Relaxed structures from a DFT study of the etch step (*N)HfF3 + HCl(g) → *NH + HfClF3(g) (HCl breaking the last Hf-N back bond; once the site has reacted with 2 HF; Hf in place of the reacting Si atom; the site also has a dative bond to *NH2) on β-Si3N4(0001) with 6.0 NH2 and 6.0 NH per nm²

They can include metastable forms and reference structures, such as a clean host or a free molecule. Learned potentials proposed many of the starting structures, and made any amorphous part.

A slab (1 Cl, 3 F, 46 H, 1 Hf, 68 N and 44 Si atoms), relaxed in r2SCAN+rVV10 with the first 60 atoms held:
163
Lattice="13.1581 0 0 -6.5791 11.3953 0 0 0 25" pbc="T T F"
H 10.907 0.976 6
H 6.859 1.361 6
H 1.971 1.461 6
H 4.328 4.775 6
H 0.28 5.159 6
H 8.55 5.26 6
H -2.251 8.573 6
H 6.859 8.958 6
H 1.971 9.058 6
H 4.546 1.866 6.36
H -0.657 2.727 6.36
H 9.269 3.005 6.359
H -2.033 5.664 6.36
H 5.922 6.525 6.36
H 2.689 6.803 6.359
H 4.546 9.463 6.36
H -0.657 10.323 6.36
H -3.89 10.602 6.359
N 8.772 0 7.197
Si 10.487 0.212 7.197
Si 7.731 1.379 7.197
Si 1.52 2.207 7.197
N -0.203 2.392 7.197
N 4.609 2.426 7.197
N 8.752 2.779 7.197
N 2.193 3.798 7.197
Si 3.908 4.011 7.197
Si 1.152 5.177 7.197
Si 8.099 6.006 7.197
N -1.97 6.225 7.197
N 6.376 6.191 7.197
N 2.173 6.577 7.197
N -4.386 7.597 7.197
Si -2.672 7.809 7.197
Si 7.731 8.975 7.197
Si 1.52 9.804 7.197
N -0.203 9.989 7.197
N 4.609 10.023 7.197
N -4.406 10.375 7.197
N 4.386 0 8.649
N 10.985 1.02 8.649
N 1.97 1.372 8.649
N 6.783 1.406 8.649
Si 5.059 1.591 8.649
Si -1.152 2.42 8.649
Si 9.251 3.586 8.649
N -2.193 3.799 8.649
N 4.406 4.818 8.649
N 0.203 5.205 8.649
N 8.549 5.171 8.649
Si -1.52 5.389 8.649
Si 5.427 6.218 8.649
Si 2.672 7.384 8.649
N 4.386 7.597 8.649
N -2.173 8.617 8.649
N 1.97 8.969 8.649
N 6.782 9.003 8.649
Si 5.059 9.188 8.649
Si -1.152 10.017 8.649
Si -3.908 11.183 8.649
N 8.773 0.006 10.118
Si 10.491 0.2 10.104
Si 7.736 1.393 10.101
Si 1.515 2.219 10.089
N -0.219 2.401 10.111
N 4.626 2.416 10.093
N 8.769 2.792 10.099
N 2.197 3.807 10.138
Si 3.922 3.998 10.107
Si 1.163 5.19 10.097
Si 8.086 6.004 10.1
N -1.957 6.206 10.099
N 6.361 6.184 10.093
N 2.174 6.598 10.1
N 8.775 7.59 10.122
Si -2.666 7.796 10.104
Si 7.74 8.977 10.1
Si 1.505 9.812 10.097
N -0.219 9.986 10.095
N 4.622 10.013 10.097
N -4.394 10.374 10.093
N 2.01 1.353 11.459
N 6.789 1.424 11.548
N 1.958 8.989 11.547
N 10.981 0.998 11.573
Si 5.068 1.579 11.555
Si -1.167 2.401 11.559
Si 9.248 3.601 11.561
N 4.407 4.802 11.56
N 0.219 5.201 11.561
N 8.553 5.18 11.552
Si -1.505 5.39 11.563
Si 5.416 6.203 11.555
Si 2.67 7.426 11.551
N 4.388 7.598 11.644
N -2.168 8.59 11.558
N 6.802 8.996 11.553
Si 5.09 9.18 11.553
Si -1.161 9.993 11.562
Si -3.901 11.18 11.553
N -2.177 3.792 11.69
N -2.182 11.381 11.659
H 2.269 1.996 12.204
H 0.279 1.327 12.911
N 4.543 2.445 12.93
N 8.731 2.727 12.934
N 6.436 6.22 12.92
N -0.164 9.97 12.946
N 4.589 10.052 12.939
N -4.477 10.375 12.941
Si 10.434 0.188 13.026
Si 7.697 1.363 13.019
Si 3.917 4.036 13.046
Si 1.2 5.197 12.977
Si 8.123 6.023 13.009
N -2.022 6.24 12.954
N 2.152 6.603 12.962
Si -2.672 7.837 13.039
Si 7.723 8.97 13.031
Si 1.527 9.796 13.021
N -0.218 2.216 13.067
N 2.157 11.393 13.13
N -4.376 7.609 13.173
N 2.229 3.884 13.279
H -2.545 5.621 13.578
H 2.942 6.509 13.604
H 6.074 6.852 13.632
H 4.219 9.415 13.644
H -0.534 10.605 13.65
H 4.197 1.818 13.651
H -1 2.011 13.714
H 9.412 2.809 13.681
H -3.939 10.598 13.771
N 6.734 1.288 14.437
N 4.418 4.947 14.422
N 8.683 5.189 14.422
H -0.763 5.264 14.352
N 6.735 8.866 14.443
N 2.129 9.027 14.441
N 10.832 0.978 14.507
N 0.217 5.018 14.456
N -2.231 8.705 14.452
H 8.273 4.287 14.618
H 5.403 5.077 14.592
H 6.103 9.628 14.636
F 2.273 1.302 14.746
H 6.078 2.014 14.678
H 1.851 8.084 14.653
H -1.259 8.861 14.663
Hf 1.204 2.911 14.819
H 11.666 0.841 15.058
H 10.067 1.194 15.128
H 0.577 5.602 15.207
H 7.15 0.883 15.261
H 3.93 4.715 15.277
H 8.689 5.76 15.256
H -2.771 8.508 15.281
H 7.236 8.6 15.28
H 2.177 9.607 15.266
F -0.327 2.359 15.915
F 2.206 3.747 16.3
H 3.655 3.03 16.93
Cl 4.83 2.557 17.243

A slab (1 Cl, 3 F, 46 H, 1 Hf, 68 N and 44 Si atoms), relaxed in r2SCAN+rVV10 with the first 60 atoms held:
163
Lattice="13.1581 0 0 -6.5791 11.3953 0 0 0 25" pbc="T T F"
H 10.907 0.976 6
H 6.859 1.361 6
H 1.971 1.461 6
H 4.328 4.775 6
H 0.28 5.159 6
H 8.55 5.26 6
H -2.251 8.573 6
H 6.859 8.958 6
H 1.971 9.058 6
H 4.546 1.866 6.36
H -0.657 2.727 6.36
H 9.269 3.005 6.359
H -2.033 5.664 6.36
H 5.922 6.525 6.36
H 2.689 6.803 6.359
H 4.546 9.463 6.36
H -0.657 10.323 6.36
H -3.89 10.602 6.359
N 8.772 0 7.197
Si 10.487 0.212 7.197
Si 7.731 1.379 7.197
Si 1.52 2.207 7.197
N -0.203 2.392 7.197
N 4.609 2.426 7.197
N 8.752 2.779 7.197
N 2.193 3.798 7.197
Si 3.908 4.011 7.197
Si 1.152 5.177 7.197
Si 8.099 6.006 7.197
N -1.97 6.225 7.197
N 6.376 6.191 7.197
N 2.173 6.577 7.197
N -4.386 7.597 7.197
Si -2.672 7.809 7.197
Si 7.731 8.975 7.197
Si 1.52 9.804 7.197
N -0.203 9.989 7.197
N 4.609 10.023 7.197
N -4.406 10.375 7.197
N 4.386 0 8.649
N 10.985 1.02 8.649
N 1.97 1.372 8.649
N 6.783 1.406 8.649
Si 5.059 1.591 8.649
Si -1.152 2.42 8.649
Si 9.251 3.586 8.649
N -2.193 3.799 8.649
N 4.406 4.818 8.649
N 0.203 5.205 8.649
N 8.549 5.171 8.649
Si -1.52 5.389 8.649
Si 5.427 6.218 8.649
Si 2.672 7.384 8.649
N 4.386 7.597 8.649
N -2.173 8.617 8.649
N 1.97 8.969 8.649
N 6.782 9.003 8.649
Si 5.059 9.188 8.649
Si -1.152 10.017 8.649
Si -3.908 11.183 8.649
N 8.772 0.006 10.114
Si 10.489 0.203 10.102
Si 7.736 1.393 10.102
Si 1.515 2.218 10.089
N -0.218 2.398 10.113
N 4.628 2.418 10.094
N 8.77 2.793 10.103
N 2.197 3.805 10.14
Si 3.921 4 10.109
Si 1.164 5.191 10.097
Si 8.085 6.005 10.1
N -1.956 6.21 10.097
N 6.359 6.178 10.095
N 2.176 6.597 10.098
N 8.772 7.59 10.113
Si -2.669 7.798 10.103
Si 7.737 8.975 10.099
Si 1.505 9.814 10.095
N -0.218 9.984 10.094
N 4.62 10.015 10.095
N -4.391 10.371 10.098
N 2.032 1.357 11.462
Si 2.674 7.429 11.546
N 1.959 8.991 11.544
N 6.796 8.99 11.548
N 10.971 1.006 11.568
N 6.794 1.425 11.552
Si 5.076 1.582 11.555
Si -1.17 2.407 11.564
Si 9.25 3.608 11.562
N 4.398 4.8 11.568
N 0.222 5.211 11.561
N 8.554 5.186 11.553
Si -1.502 5.395 11.56
Si 5.413 6.199 11.558
N 4.391 7.598 11.64
N -2.177 8.596 11.558
Si 5.086 9.181 11.552
Si -1.159 9.988 11.561
Si -3.885 11.177 11.552
N -2.177 3.801 11.683
N -2.171 11.383 11.652
H 2.352 2.012 12.174
H 0.477 1.471 12.73
N 4.531 2.445 12.93
N 8.733 2.733 12.935
N 6.432 6.209 12.926
N -0.163 9.972 12.946
N 4.575 10.045 12.94
N -4.468 10.379 12.947
Si 10.43 0.189 13.016
Si 7.703 1.369 13.024
N -0.179 2.213 13.027
Si 1.203 5.215 12.979
Si 8.121 6.035 13.005
N -2.017 6.246 12.95
N 2.164 6.613 12.958
Si -2.677 7.834 13.048
Si 7.72 8.978 13.025
Si 1.529 9.799 13.016
N 8.735 0.001 13.119
Si 3.901 4.037 13.058
N -4.382 7.622 13.133
N 2.214 3.89 13.299
H -2.507 5.621 13.59
H 2.951 6.519 13.602
H 6.072 6.844 13.637
H 4.164 9.405 13.62
H -0.522 10.613 13.65
H -0.882 1.76 13.658
H 4.225 1.816 13.666
H 9.219 3.034 13.768
H -4.338 10.919 13.796
N 6.744 1.3 14.443
N 4.41 4.941 14.434
N 8.674 5.221 14.438
H -0.749 5.359 14.374
N 6.747 8.878 14.441
N 2.136 9.036 14.438
N 10.983 0.905 14.479
N 0.224 5.081 14.456
N -2.19 8.508 14.544
H 5.395 5.079 14.6
H -1.21 8.736 14.629
H 6.059 9.593 14.616
H 6.087 2.026 14.683
H 1.851 8.095 14.653
F 2.045 1.237 14.786
Hf 1.108 2.946 14.819
H 8.13 4.434 14.764
H -2.742 9.271 14.909
H 10.498 1.611 15.007
H 11.647 0.433 15.072
H 0.617 5.64 15.21
H 8.854 5.852 15.208
H 7.183 0.922 15.27
H 3.926 4.701 15.289
H 7.237 8.615 15.284
H 2.164 9.621 15.261
F -0.485 2.626 15.9
F 2.201 3.687 16.294
H 3.607 2.926 16.876
Cl 4.762 2.384 17.161

A slab (46 H, 68 N and 44 Si atoms), relaxed in r2SCAN+rVV10 with the first 60 atoms held:
158
Lattice="13.1581 0 0 -6.5791 11.3953 0 0 0 25" pbc="T T F"
H 10.907 0.976 6
H 6.859 1.361 6
H 1.971 1.461 6
H 4.328 4.775 6
H 0.28 5.159 6
H 8.55 5.26 6
H -2.251 8.573 6
H 6.859 8.958 6
H 1.971 9.058 6
H 4.546 1.866 6.36
H -0.657 2.727 6.36
H 9.268 3.005 6.359
H -2.033 5.664 6.36
H 5.922 6.525 6.36
H 2.69 6.803 6.359
H 4.546 9.463 6.36
H -0.657 10.323 6.36
H -3.89 10.602 6.359
N 8.772 0 7.197
Si 10.487 0.212 7.197
Si 7.731 1.378 7.197
Si 1.52 2.207 7.197
N -0.203 2.392 7.197
N 4.609 2.426 7.197
N 8.752 2.779 7.197
N 2.193 3.798 7.197
Si 3.908 4.011 7.197
Si 1.152 5.177 7.197
Si 8.099 6.006 7.197
N -1.97 6.225 7.197
N 6.376 6.19 7.197
N 2.173 6.577 7.197
N -4.386 7.597 7.197
Si -2.672 7.809 7.197
Si 7.731 8.975 7.197
Si 1.52 9.804 7.197
N -0.203 9.989 7.197
N 4.609 10.023 7.197
N -4.406 10.375 7.197
N 4.386 0 8.649
N 10.985 1.02 8.649
N 1.97 1.372 8.649
N 6.782 1.406 8.649
Si 5.059 1.591 8.649
Si -1.152 2.42 8.649
Si 9.251 3.586 8.649
N -2.193 3.798 8.649
N 4.406 4.818 8.649
N 0.203 5.205 8.649
N 8.549 5.171 8.649
Si -1.52 5.39 8.649
Si 5.427 6.218 8.649
Si 2.672 7.384 8.649
N 4.386 7.597 8.649
N -2.173 8.617 8.649
N 1.97 8.969 8.649
N 6.782 9.003 8.649
Si 5.059 9.188 8.649
Si -1.152 10.017 8.649
Si -3.908 11.183 8.649
N 8.77 0.004 10.125
Si 10.491 0.202 10.102
Si 7.74 1.395 10.1
Si 1.5 2.216 10.089
N -0.224 2.392 10.102
N 4.631 2.419 10.096
N 8.761 2.797 10.099
Si 3.919 4.001 10.112
Si 1.16 5.19 10.113
Si 8.087 6.003 10.102
N -1.954 6.211 10.098
N 6.362 6.19 10.092
N 2.183 6.592 10.098
N 8.773 7.59 10.131
Si -2.665 7.794 10.102
Si 7.738 8.978 10.102
Si 1.51 9.809 10.098
N -0.215 9.984 10.093
N 4.618 10.013 10.094
N -4.389 10.367 10.09
N 2.197 3.802 10.154
N 2.031 1.339 11.446
Si 5.077 1.573 11.545
Si -3.886 11.167 11.544
N 10.976 1.004 11.556
N 6.795 1.422 11.557
Si -1.167 2.403 11.574
Si 9.253 3.605 11.562
N 4.423 4.803 11.572
N 0.225 5.219 11.578
N 8.54 5.18 11.558
Si -1.498 5.387 11.564
Si 5.423 6.217 11.555
Si 2.675 7.413 11.551
N 4.393 7.606 11.645
N -2.168 8.599 11.555
N 1.96 8.981 11.551
N 6.803 9.03 11.561
Si 5.082 9.196 11.559
Si -1.148 9.99 11.558
N -2.184 3.801 11.664
N -2.17 11.377 11.661
H 2.442 1.976 12.119
N 4.503 2.436 12.913
N 8.749 2.73 12.942
N 6.439 6.248 12.923
N -2.029 6.256 12.938
N 2.18 6.557 12.944
N -0.15 9.988 12.944
N 4.567 10.063 12.94
Si 10.466 0.235 13.027
Si 7.724 1.365 13.015
H 0.538 1.683 13.026
N -0.248 2.314 13
Si 8.128 6.032 13.012
Si -2.679 7.836 13.023
Si 7.726 8.991 13.031
Si 1.544 9.8 13.019
N -4.419 10.372 12.964
Si 3.958 4.053 13.064
Si 1.141 5.206 13.056
N -4.382 7.624 13.184
N 2.18 11.392 13.173
N 2.267 3.949 13.358
H 9.506 2.665 13.624
H 1.897 3.042 13.589
H -2.471 5.623 13.605
H 2.933 6.534 13.628
H 6.092 6.915 13.611
H 4.181 9.427 13.635
H -0.511 10.643 13.634
H 4.32 1.813 13.69
H -0.235 3.084 13.656
H -3.689 10.349 13.673
N 6.715 1.323 14.428
N 0.106 5.106 14.431
N 8.683 5.197 14.421
N -2.231 8.726 14.437
N 6.721 8.899 14.437
N 2.11 8.987 14.438
N 10.824 1.117 14.467
H 8.397 4.237 14.544
N 4.525 4.889 14.455
H -0.643 5.776 14.522
H 11.767 1.44 14.615
H 6.172 2.155 14.616
H 5.501 5.108 14.577
H 1.777 8.049 14.605
H -1.246 8.882 14.595
H 6.087 9.67 14.59
H 10.392 0.756 15.306
H 7.222 1.049 15.26
H 4.043 4.696 15.319
H 0.584 4.945 15.306
H 8.619 5.722 15.282
H -2.69 8.409 15.28
H 7.232 8.683 15.282
H 2.072 9.546 15.278

A slab (46 H, 68 N and 44 Si atoms), relaxed in r2SCAN+rVV10 with the first 60 atoms held:
158
Lattice="13.1581 0 0 -6.5791 11.3953 0 0 0 25" pbc="T T F"
H 10.907 0.976 6
H 6.859 1.361 6
H 1.971 1.461 6
H 4.328 4.775 6
H 0.28 5.159 6
H 8.55 5.26 6
H -2.251 8.573 6
H 6.859 8.958 6
H 1.971 9.058 6
H 4.546 1.866 6.36
H -0.657 2.727 6.36
H 9.269 3.005 6.359
H -2.033 5.664 6.36
H 5.922 6.525 6.36
H 2.689 6.803 6.359
H 4.546 9.463 6.36
H -0.657 10.323 6.36
H -3.89 10.602 6.359
N 8.772 0 7.197
Si 10.487 0.212 7.197
Si 7.731 1.379 7.197
Si 1.52 2.207 7.197
N -0.203 2.392 7.197
N 4.609 2.426 7.197
N 8.752 2.779 7.197
N 2.193 3.798 7.197
Si 3.908 4.011 7.197
Si 1.152 5.177 7.197
Si 8.099 6.006 7.197
N -1.97 6.225 7.197
N 6.376 6.191 7.197
N 2.173 6.577 7.197
N -4.386 7.597 7.197
Si -2.672 7.809 7.197
Si 7.731 8.975 7.197
Si 1.52 9.804 7.197
N -0.203 9.989 7.197
N 4.609 10.023 7.197
N -4.406 10.375 7.197
N 4.386 0 8.649
N 10.985 1.02 8.649
N 1.97 1.372 8.649
N 6.783 1.406 8.649
Si 5.059 1.591 8.649
Si -1.152 2.42 8.649
Si 9.251 3.586 8.649
N -2.193 3.799 8.649
N 4.406 4.818 8.649
N 0.203 5.205 8.649
N 8.549 5.171 8.649
Si -1.52 5.389 8.649
Si 5.427 6.218 8.649
Si 2.672 7.384 8.649
N 4.386 7.597 8.649
N -2.173 8.617 8.649
N 1.97 8.969 8.649
N 6.782 9.003 8.649
Si 5.059 9.188 8.649
Si -1.152 10.017 8.649
Si -3.908 11.183 8.649
N 8.77 0.004 10.125
Si 10.491 0.202 10.101
Si 7.74 1.395 10.1
Si 1.5 2.216 10.088
N -0.224 2.392 10.101
N 4.631 2.419 10.096
N 8.761 2.797 10.099
Si 3.919 4.001 10.111
Si 1.16 5.19 10.112
Si 8.087 6.003 10.101
N -1.953 6.211 10.098
N 6.362 6.19 10.092
N 2.183 6.592 10.098
N 8.773 7.59 10.132
Si -2.664 7.794 10.101
Si 7.738 8.978 10.101
Si 1.51 9.809 10.098
N -0.215 9.984 10.093
N 4.619 10.013 10.094
N -4.389 10.367 10.089
N 2.197 3.802 10.154
N 2.032 1.34 11.446
Si 5.078 1.573 11.545
Si -3.886 11.167 11.543
N 10.976 1.003 11.555
N 6.795 1.422 11.556
Si -1.167 2.403 11.574
Si 9.253 3.605 11.562
N 4.423 4.803 11.572
N 0.226 5.219 11.578
N 8.54 5.18 11.558
Si -1.498 5.387 11.564
Si 5.423 6.217 11.554
Si 2.676 7.413 11.55
N 4.393 7.606 11.645
N -2.168 8.599 11.555
N 1.96 8.981 11.551
N 6.803 9.03 11.56
Si 5.082 9.196 11.558
Si -1.148 9.99 11.557
N -2.184 3.801 11.664
N -2.17 11.377 11.66
H 2.44 1.978 12.119
N 4.505 2.435 12.913
N 8.749 2.73 12.942
N 6.44 6.248 12.922
N -2.03 6.255 12.938
N 2.181 6.556 12.943
N -0.15 9.989 12.943
N 4.566 10.062 12.939
Si 10.466 0.235 13.027
Si 7.724 1.365 13.015
H 0.547 1.688 13.012
N -0.247 2.31 12.999
Si 8.128 6.032 13.011
Si -2.679 7.836 13.023
Si 7.726 8.992 13.031
Si 1.545 9.8 13.019
N -4.418 10.372 12.964
Si 3.959 4.053 13.064
Si 1.142 5.206 13.055
N -4.382 7.624 13.184
N 2.18 11.392 13.172
N 2.268 3.949 13.358
H 9.507 2.664 13.623
H 1.9 3.045 13.606
H -0.226 3.086 13.649
H -2.474 5.622 13.604
H 2.935 6.532 13.627
H 6.092 6.915 13.61
H 4.179 9.426 13.635
H -0.509 10.646 13.633
H 4.318 1.812 13.689
H -3.687 10.347 13.671
N 6.716 1.322 14.429
N 0.107 5.104 14.429
N 8.683 5.197 14.42
N -2.229 8.727 14.436
N 6.721 8.9 14.436
N 2.11 8.986 14.437
N 10.825 1.118 14.465
H 8.399 4.235 14.54
N 4.528 4.889 14.455
H -0.646 5.771 14.517
H 11.768 1.444 14.608
H 6.171 2.153 14.616
H 5.505 5.104 14.575
H 1.777 8.047 14.6
H -1.244 8.885 14.588
H 6.085 9.671 14.584
H 10.398 0.757 15.306
H 7.224 1.051 15.26
H 4.05 4.69 15.319
H 0.583 4.948 15.306
H 8.619 5.719 15.282
H -2.683 8.405 15.28
H 7.233 8.69 15.282
H 2.065 9.544 15.278

A molecule (1 Cl, 3 F and 1 Hf atoms), relaxed in r2SCAN+rVV10:
5
pbc="F F F"
Hf -0.055 0.034 0.032
F -1 -1.154 1.141
F 0.575 1.462 1.081
F -1.237 0.716 -1.261
Cl 1.718 -1.058 -0.993
